Relaxed structures from a DFT study of Cu on Al's site at the 1/2⟨110⟩ 60° dislocation in Al (Fm-3m)

They can include metastable forms and reference structures, such as a clean host or a free molecule. Learned potentials proposed many of the starting structures, and made any amorphous part.

The defect in the dipole's cell (Al629Cu), relaxed in PBEsol with the first 426 atoms held:
630
Lattice="43.3893 0 -0.7098 1.2841 27.7781 0.7352 0 0 8.5178" pbc="T T T"
Al 25.912 0.876 -0.267
Al 20.826 1.059 -0.305
Al 42.283 10.453 -0.291
Al 27.617 3.15 -0.191
Al 22.583 3.271 -0.233
Al 24.313 5.518 -0.17
Al 40.767 8.048 -0.192
Al 32.639 3.179 -0.118
Al 37.671 3.33 -0.068
Al 29.294 5.449 -0.14
Al 34.268 5.519 -0.109
Al 39.254 5.678 -0.104
Al 26.018 7.792 -0.125
Al 30.944 7.769 -0.119
Al 21.109 7.94 -0.125
Al 35.867 7.873 -0.133
Al 22.811 10.21 -0.08
Al 41.154 1.187 -0.003
Al 42.734 3.523 -0.03
Al 24.48 12.485 -0.044
Al 2.209 8.272 0.344
Al 3.698 10.674 0.251
Al 23.665 24.211 0.286
Al 0.896 5.864 0.652
Al 2.873 1.386 0.794
Al 4.491 3.717 0.83
Al 44.328 24.488 0.819
Al 8.019 1.49 0.991
Al 23.372 0.953 1.127
Al 18.273 1.177 1.109
Al 13.153 1.408 1.09
Al 9.747 3.768 1.118
Al 6.125 5.994 1.135
Al 25.104 3.194 1.203
Al 20.053 3.373 1.179
Al 14.944 3.61 1.175
Al 21.814 5.596 1.242
Al 43.195 8.152 1.166
Al 30.129 3.143 1.265
Al 35.153 3.246 1.332
Al 26.805 5.466 1.262
Al 31.78 5.468 1.298
Al 36.758 5.592 1.316
Al 16.768 5.804 1.251
Al 41.759 5.77 1.322
Al 11.492 6.012 1.274
Al 28.48 7.762 1.299
Al 33.406 7.808 1.298
Al 23.559 7.853 1.292
Al 18.676 8.045 1.302
Al 38.322 7.954 1.264
Al 13.914 8.303 1.338
Al 25.244 10.131 1.331
Al 40.196 3.424 1.367
Al 9.278 8.399 1.398
Al 20.391 10.314 1.353
Al 15.6 10.571 1.396
Al 22.07 12.585 1.393
Al 17.28 12.84 1.433
Al 10.841 10.766 1.463
Al 12.485 13.056 1.479
Al 18.94 15.113 1.468
Al 14.131 15.335 1.505
Al 9.285 15.421 1.545
Al 20.624 17.385 1.509
Al 15.8 17.611 1.541
Al 2.543 26.828 1.519
Al 4.59 8.361 1.597
Al 6.091 10.733 1.584
Al 7.673 13.087 1.55
Al 4.438 15.35 1.617
Al 6.042 17.709 1.586
Al 10.927 17.733 1.557
Al 22.338 19.655 1.564
Al 2.744 19.945 1.594
Al 17.502 19.881 1.586
Al 12.593 20.028 1.586
Al 7.667 20.05 1.58
Al 19.306 22.127 1.638
Al 4.342 22.299 1.57
Al 14.298 22.302 1.631
Al 9.317 22.37 1.6
Al 5.97 24.639 1.578
Al 7.621 26.969 1.622
Al 2.851 12.971 1.67
Al 21.102 24.333 1.704
Al 16.026 24.549 1.694
Al 10.992 24.67 1.651
Al 12.698 26.944 1.728
Al 1.298 10.569 1.763
Al 22.895 26.523 1.777
Al 17.784 26.762 1.766
Al 1.9 3.621 2.147
Al 0.314 1.288 2.159
Al 3.465 5.945 2.217
Al 43.389 26.731 2.198
Al 5.437 1.463 2.298
Al 7.12 3.751 2.441
Al 43.83 12.869 2.449
Al 20.826 1.059 2.534
Al 15.714 1.298 2.523
Al 10.59 1.477 2.476
Al 42.283 10.453 2.548
Al 25.912 0.876 2.572
Al 27.617 3.15 2.649
Al 22.583 3.271 2.606
Al 17.508 3.488 2.596
Al 12.357 3.721 2.583
Al 40.767 8.048 2.648
Al 32.639 3.179 2.722
Al 29.294 5.449 2.7
Al 24.312 5.518 2.669
Al 34.268 5.519 2.73
Al 19.304 5.694 2.663
Al 39.254 5.678 2.736
Al 14.176 5.92 2.684
Al 8.78 6.023 2.666
Al 26.018 7.792 2.714
Al 30.943 7.769 2.72
Al 21.109 7.94 2.714
Al 35.867 7.873 2.706
Al 16.274 8.166 2.736
Al 41.154 1.187 2.837
Al 37.671 3.33 2.771
Al 42.734 3.523 2.809
Al 11.592 8.408 2.785
Al 22.811 10.21 2.76
Al 17.988 10.436 2.791
Al 13.221 10.698 2.846
Al 24.48 12.485 2.796
Al 19.672 12.708 2.832
Al 6.946 8.365 2.88
Al 8.466 10.761 2.934
Al 14.886 12.964 2.875
Al 10.078 13.096 2.929
Al 21.332 14.981 2.868
Al 16.541 15.235 2.907
Al 11.711 15.399 2.942
Al 18.22 17.507 2.947
Al 5.264 13.044 3.023
Al 6.861 15.402 2.995
Al 3.602 17.651 3.031
Al 8.484 17.739 2.988
Al 13.367 17.689 2.969
Al 19.935 19.776 2.998
Al 5.204 20.01 3.003
Al 15.051 19.967 3.008
Al 10.131 20.057 3.002
Al 1.852 22.226 2.984
Al 6.83 22.35 3.002
Al 11.806 22.353 3.037
Al 3.457 24.572 2.968
Al 8.481 24.676 3.034
Al 5.082 26.911 2.983
Al 3.698 10.674 3.091
Al 2.017 15.271 3.087
Al 21.842 22.017 3.05
Al 16.796 22.224 3.058
Al 23.665 24.211 3.125
Al 18.557 24.448 3.121
Al 13.506 24.626 3.097
Al 10.161 26.978 3.105
Al 2.209 8.272 3.184
Al 20.337 26.644 3.191
Al 15.237 26.868 3.173
Al 0.896 5.864 3.491
Al 2.873 1.386 3.633
Al 4.491 3.717 3.669
Al 44.328 24.488 3.658
Al 8.019 1.49 3.83
Al 18.273 1.177 3.948
Al 13.153 1.408 3.929
Al 23.372 0.953 3.966
Al 25.104 3.194 4.042
Al 20.053 3.373 4.018
Al 14.944 3.61 4.014
Al 9.747 3.768 3.958
Al 6.125 5.994 3.974
Al 43.195 8.152 4.005
Al 30.129 3.143 4.105
Al 26.805 5.466 4.102
Al 31.78 5.468 4.137
Al 21.814 5.596 4.082
Al 16.768 5.804 4.09
Al 11.492 6.012 4.114
Al 28.48 7.762 4.138
Al 33.406 7.808 4.137
Al 23.559 7.853 4.131
Al 18.676 8.045 4.142
Al 38.322 7.954 4.104
Al 35.153 3.246 4.171
Al 40.196 3.424 4.206
Al 36.758 5.592 4.155
Al 41.759 5.77 4.161
Al 13.914 8.303 4.177
Al 9.278 8.399 4.238
Al 25.244 10.131 4.17
Al 20.391 10.314 4.192
Al 15.6 10.571 4.235
Al 22.07 12.585 4.233
Al 10.841 10.766 4.302
Al 17.28 12.84 4.272
Al 12.485 13.056 4.318
Al 18.94 15.113 4.308
Al 14.131 15.335 4.344
Al 20.624 17.385 4.349
Al 4.59 8.361 4.436
Al 6.091 10.733 4.423
Al 7.673 13.087 4.389
Al 9.285 15.421 4.384
Al 15.8 17.611 4.38
Al 6.042 17.709 4.425
Al 10.927 17.733 4.397
Al 22.338 19.655 4.403
Al 2.744 19.945 4.433
Al 17.502 19.881 4.426
Al 12.593 20.028 4.425
Al 7.667 20.05 4.419
Al 4.342 22.299 4.409
Al 9.317 22.37 4.44
Al 5.97 24.639 4.417
Al 2.543 26.828 4.358
Al 2.851 12.971 4.509
Al 4.438 15.35 4.456
Al 19.306 22.127 4.477
Al 14.298 22.302 4.47
Al 21.102 24.333 4.543
Al 16.026 24.549 4.533
Al 10.992 24.67 4.49
Al 7.621 26.969 4.461
Al 1.298 10.569 4.602
Al 22.895 26.523 4.617
Al 17.784 26.762 4.605
Al 12.698 26.944 4.567
Al 0.314 1.288 4.998
Al 1.9 3.621 4.986
Al 43.389 26.731 5.037
Al 5.437 1.463 5.137
Al 3.465 5.945 5.056
Al 10.59 1.477 5.316
Al 7.12 3.751 5.281
Al 43.83 12.869 5.289
Al 25.912 0.876 5.411
Al 20.826 1.059 5.374
Al 15.714 1.298 5.362
Al 22.583 3.271 5.445
Al 17.508 3.488 5.436
Al 12.357 3.721 5.422
Al 42.283 10.453 5.387
Al 27.617 3.15 5.488
Al 29.294 5.449 5.539
Al 24.312 5.518 5.508
Al 19.304 5.694 5.502
Al 14.176 5.92 5.523
Al 8.78 6.023 5.506
Al 35.867 7.873 5.545
Al 40.767 8.048 5.487
Al 32.639 3.179 5.561
Al 37.671 3.33 5.61
Al 42.734 3.523 5.648
Al 34.268 5.519 5.57
Al 39.254 5.678 5.575
Al 26.018 7.792 5.553
Al 30.944 7.769 5.56
Al 21.109 7.94 5.553
Al 16.274 8.166 5.576
Al 11.592 8.408 5.624
Al 22.811 10.21 5.599
Al 17.988 10.436 5.63
Al 24.48 12.485 5.635
Al 41.154 1.187 5.676
Al 6.946 8.365 5.72
Al 13.221 10.698 5.685
Al 19.672 12.708 5.671
Al 14.886 12.964 5.714
Al 21.332 14.981 5.707
Al 16.541 15.235 5.746
Al 8.466 10.761 5.773
Al 10.078 13.096 5.768
Al 6.861 15.402 5.835
Al 11.711 15.399 5.781
Al 18.22 17.507 5.787
Al 8.484 17.739 5.827
Al 13.367 17.689 5.809
Al 19.935 19.776 5.837
Al 5.204 20.01 5.842
Al 15.051 19.967 5.847
Al 10.131 20.057 5.841
Al 1.852 22.226 5.823
Al 6.83 22.35 5.841
Al 3.457 24.572 5.807
Al 5.082 26.911 5.823
Al 3.698 10.674 5.93
Al 5.264 13.044 5.863
Al 2.017 15.271 5.926
Al 3.602 17.651 5.871
Al 21.842 22.017 5.889
Al 16.796 22.224 5.897
Al 11.806 22.353 5.877
Al 13.506 24.626 5.936
Al 8.481 24.676 5.873
Al 10.161 26.978 5.945
Al 2.209 8.272 6.023
Al 23.665 24.211 5.965
Al 18.557 24.448 5.96
Al 20.337 26.644 6.031
Al 15.237 26.868 6.012
Al 0.896 5.864 6.33
Al 2.873 1.386 6.472
Al 4.491 3.717 6.508
Al 44.328 24.488 6.497
Al 8.019 1.49 6.669
Al 23.372 0.953 6.806
Al 18.273 1.177 6.787
Al 13.153 1.408 6.769
Al 9.747 3.768 6.797
Al 6.125 5.994 6.814
Al 43.195 8.152 6.845
Al 30.129 3.143 6.944
Al 25.104 3.194 6.882
Al 20.053 3.373 6.858
Al 14.944 3.61 6.853
Al 26.805 5.466 6.941
Al 21.814 5.596 6.921
Al 16.768 5.804 6.929
Al 38.322 7.954 6.943
Al 35.153 3.246 7.01
Al 40.196 3.424 7.046
Al 31.78 5.468 6.976
Al 36.758 5.592 6.995
Al 41.759 5.77 7
Al 11.493 6.012 6.953
Al 28.48 7.762 6.977
Al 33.406 7.808 6.976
Al 23.559 7.853 6.971
Al 18.676 8.045 6.981
Al 13.914 8.303 7.016
Al 25.244 10.131 7.01
Al 20.391 10.314 7.032
Al 9.278 8.399 7.077
Al 15.6 10.571 7.074
Al 10.841 10.766 7.142
Al 22.07 12.585 7.072
Al 17.28 12.84 7.112
Al 18.94 15.113 7.147
Al 7.673 13.087 7.228
Al 12.485 13.056 7.157
Al 14.131 15.335 7.183
Al 9.285 15.421 7.223
Al 20.624 17.385 7.188
Al 15.8 17.611 7.219
Al 10.927 17.733 7.236
Al 22.338 19.655 7.243
Al 4.342 22.299 7.248
Al 2.543 26.828 7.197
Al 4.59 8.361 7.275
Al 6.091 10.733 7.262
Al 2.851 12.971 7.348
Al 4.438 15.35 7.295
Al 6.042 17.709 7.265
Al 2.744 19.945 7.273
Al 17.502 19.881 7.265
Al 12.593 20.028 7.264
Al 7.667 20.05 7.258
Al 19.306 22.127 7.316
Al 14.298 22.302 7.31
Al 9.317 22.37 7.279
Al 5.97 24.639 7.256
Al 10.992 24.67 7.33
Al 7.621 26.969 7.301
Al 1.298 10.569 7.442
Al 21.102 24.333 7.382
Al 16.026 24.549 7.372
Al 17.784 26.762 7.445
Al 12.698 26.944 7.406
Al 22.895 26.523 7.456
Al 0.314 1.288 7.838
Al 1.9 3.621 7.826
Al 3.465 5.945 7.895
Al 43.389 26.731 7.876
Al 5.437 1.463 7.977
Al 7.12 3.751 8.12
Al 43.83 12.869 8.128
Al 15.714 1.298 8.202
Al 10.59 1.477 8.155
Al 17.508 3.488 8.275
Al 12.357 3.721 8.262
Al 19.304 5.694 8.341
Al 8.78 6.023 8.345
Al 14.176 5.92 8.362
Al 16.274 8.166 8.415
Al 11.592 8.408 8.464
Al 17.988 10.436 8.47
Al 13.221 10.698 8.524
Al 19.672 12.708 8.511
Al 21.332 14.981 8.546
Al 6.946 8.365 8.559
Al 8.466 10.761 8.613
Al 14.886 12.964 8.553
Al 10.078 13.096 8.607
Al 16.541 15.235 8.586
Al 11.711 15.399 8.621
Al 18.22 17.507 8.626
Al 13.367 17.689 8.648
Al 3.457 24.572 8.647
Al 5.264 13.044 8.702
Al 6.861 15.402 8.674
Al 3.602 17.651 8.71
Al 8.484 17.739 8.667
Al 19.935 19.776 8.677
Al 5.204 20.01 8.681
Al 15.051 19.967 8.687
Al 10.131 20.057 8.68
Al 21.842 22.017 8.728
Al 1.852 22.226 8.663
Al 16.796 22.224 8.737
Al 6.83 22.35 8.681
Al 11.806 22.353 8.716
Al 8.481 24.676 8.713
Al 5.082 26.911 8.662
Al 2.017 15.271 8.766
Al 18.557 24.448 8.8
Al 13.506 24.626 8.776
Al 10.161 26.978 8.784
Al 20.337 26.644 8.87
Al 15.237 26.868 8.852
Al 39.009 12.65 -0.267
Al 30.991 0.846 -0.153
Al 37.443 10.249 -0.189
Al 34.175 12.475 -0.162
Al 36.062 0.984 -0.052
Al 27.685 10.088 -0.097
Al 32.571 10.11 -0.128
Al 29.33 12.402 -0.087
Al 30.945 14.735 -0.096
Al 26.128 14.766 -0.02
Al 29.356 19.42 0.054
Al 27.109 21.809 0.185
Al 32.515 21.749 0.299
Al 28.864 24.045 0.344
Al 25.457 26.413 0.371
Al 30.593 26.323 0.471
Al 34.116 24.042 0.668
Al 35.725 26.417 0.682
Al 37.705 21.946 0.837
Al 39.261 24.291 0.791
Al 40.842 26.628 0.757
Al 41.223 19.773 0.938
Al 42.746 22.141 0.857
Al 42.99 15.174 1.01
Al 39.714 17.37 1.036
Al 36.304 19.573 1.037
Al 41.42 12.759 1.094
Al 38.171 14.953 1.134
Al 28.45 0.84 1.196
Al 39.868 10.346 1.186
Al 36.593 12.551 1.208
Al 34.904 17.173 1.185
Al 33.527 0.903 1.324
Al 30.129 10.082 1.311
Al 35.009 10.168 1.266
Al 31.754 12.42 1.301
Al 33.352 14.79 1.266
Al 38.609 1.086 1.394
Al 26.902 12.422 1.357
Al 28.535 14.724 1.368
Al 23.726 14.858 1.426
Al 30.155 17.054 1.358
Al 31.688 19.419 1.392
Al 25.396 17.125 1.452
Al 27.034 19.413 1.512
Al 1.166 17.571 1.646
Al 29.841 21.786 1.627
Al 24.431 21.901 1.617
Al 26.251 24.1 1.715
Al 28.02 26.341 1.823
Al 31.488 24.057 1.855
Al 33.178 26.339 2.018
Al 35.191 21.88 2.197
Al 36.716 24.2 2.179
Al 41.801 24.393 2.226
Al 38.294 26.529 2.151
Al 43.673 19.864 2.325
Al 40.239 22.046 2.276
Al 42.128 17.477 2.4
Al 38.764 19.673 2.397
Al 40.579 15.065 2.489
Al 37.297 17.269 2.512
Al 39.008 12.65 2.573
Al 35.76 14.858 2.621
Al 34.016 19.464 2.627
Al 30.992 0.842 2.684
Al 27.685 10.087 2.743
Al 32.57 10.11 2.713
Al 37.442 10.251 2.651
Al 34.175 12.471 2.676
Al 30.942 14.732 2.745
Al 32.521 17.081 2.716
Al 36.064 0.988 2.786
Al 29.328 12.399 2.753
Al 26.129 14.766 2.821
Al 27.776 17.055 2.834
Al 23.015 17.252 2.904
Al 29.352 19.417 2.896
Al 24.708 19.52 2.963
Al 27.111 21.807 3.023
Al 32.485 21.813 3.127
Al 28.859 24.047 3.182
Al 25.458 26.413 3.21
Al 30.591 26.326 3.308
Al 34.115 24.084 3.52
Al 35.732 26.426 3.524
Al 39.268 24.295 3.633
Al 40.845 26.631 3.597
Al 37.727 21.957 3.685
Al 42.743 22.139 3.696
Al 42.99 15.173 3.85
Al 41.216 19.771 3.772
Al 41.421 12.759 3.932
Al 39.708 17.371 3.869
Al 36.372 19.565 3.92
Al 28.452 0.839 4.037
Al 39.868 10.347 4.025
Al 36.593 12.555 4.047
Al 38.171 14.958 3.968
Al 34.905 17.172 4.038
Al 35.01 10.171 4.106
Al 31.754 12.419 4.14
Al 33.354 14.777 4.108
Al 33.526 0.903 4.164
Al 38.609 1.086 4.234
Al 30.128 10.08 4.151
Al 26.902 12.422 4.197
Al 28.537 14.727 4.208
Al 30.15 17.062 4.201
Al 23.727 14.859 4.265
Al 25.398 17.127 4.293
Al 31.69 19.456 4.258
Al 27.041 19.414 4.357
Al 1.166 17.571 4.486
Al 29.825 21.789 4.466
Al 24.431 21.901 4.457
Al 26.251 24.101 4.555
Al 31.475 24.069 4.695
Al 28.021 26.342 4.663
Al 33.176 26.342 4.865
Al 35.178 21.87 5.019
Al 36.715 24.199 5.021
Al 38.294 26.529 4.992
Al 40.241 22.047 5.12
Al 41.801 24.394 5.067
Al 42.127 17.477 5.237
Al 38.792 19.667 5.246
Al 43.671 19.864 5.163
Al 40.578 15.066 5.328
Al 39.009 12.651 5.41
Al 37.305 17.253 5.36
Al 30.991 0.843 5.525
Al 37.442 10.251 5.49
Al 34.175 12.471 5.518
Al 35.761 14.858 5.461
Al 32.525 17.087 5.541
Al 36.065 0.987 5.627
Al 27.685 10.087 5.582
Al 32.571 10.11 5.552
Al 29.328 12.4 5.593
Al 30.943 14.735 5.583
Al 34.018 19.474 5.577
Al 26.13 14.767 5.659
Al 27.781 17.058 5.677
Al 23.014 17.252 5.744
Al 29.369 19.421 5.752
Al 24.705 19.519 5.801
Al 27.108 21.81 5.864
Al 32.467 21.836 5.963
Al 28.855 24.048 6.024
Al 25.456 26.414 6.05
Al 30.593 26.32 6.155
Al 34.131 24.074 6.365
Al 35.733 26.427 6.364
Al 40.84 26.628 6.437
Al 37.704 21.94 6.524
Al 42.746 22.14 6.536
Al 39.259 24.29 6.475
Al 41.224 19.771 6.617
Al 42.99 15.174 6.689
Al 39.714 17.369 6.713
Al 41.42 12.759 6.772
Al 38.172 14.952 6.811
Al 36.393 19.519 6.774
Al 28.45 0.84 6.876
Al 35.009 10.168 6.945
Al 39.868 10.347 6.864
Al 36.593 12.551 6.887
Al 33.352 14.789 6.948
Al 34.905 17.169 6.891
Al 33.526 0.906 7.003
Al 30.129 10.081 6.99
Al 26.903 12.423 7.035
Al 31.755 12.42 6.979
Al 28.539 14.729 7.047
Al 30.168 17.071 7.041
Al 38.604 1.082 7.073
Al 23.727 14.858 7.104
Al 25.395 17.125 7.132
Al 31.743 19.474 7.131
Al 27.035 19.414 7.191
Al 1.166 17.571 7.324
Al 29.836 21.793 7.308
Al 24.43 21.901 7.296
Al 26.25 24.101 7.395
Al 31.5 24.05 7.548
Al 28.021 26.341 7.503
Al 33.177 26.342 7.703
Al 38.28 26.515 7.832
Al 35.11 21.723 7.86
Al 36.674 24.159 7.857
Al 41.803 24.393 7.905
Al 43.675 19.864 8.004
Al 40.237 22.045 7.956
Al 42.128 17.477 8.078
Al 38.784 19.667 8.093
Al 40.579 15.065 8.169
Al 37.319 17.245 8.205
Al 35.759 14.862 8.301
Cu 34.026 19.31 8.344
Al 32.538 17.112 8.385
Al 27.781 17.056 8.512
Al 23.014 17.251 8.583
Al 24.705 19.519 8.641
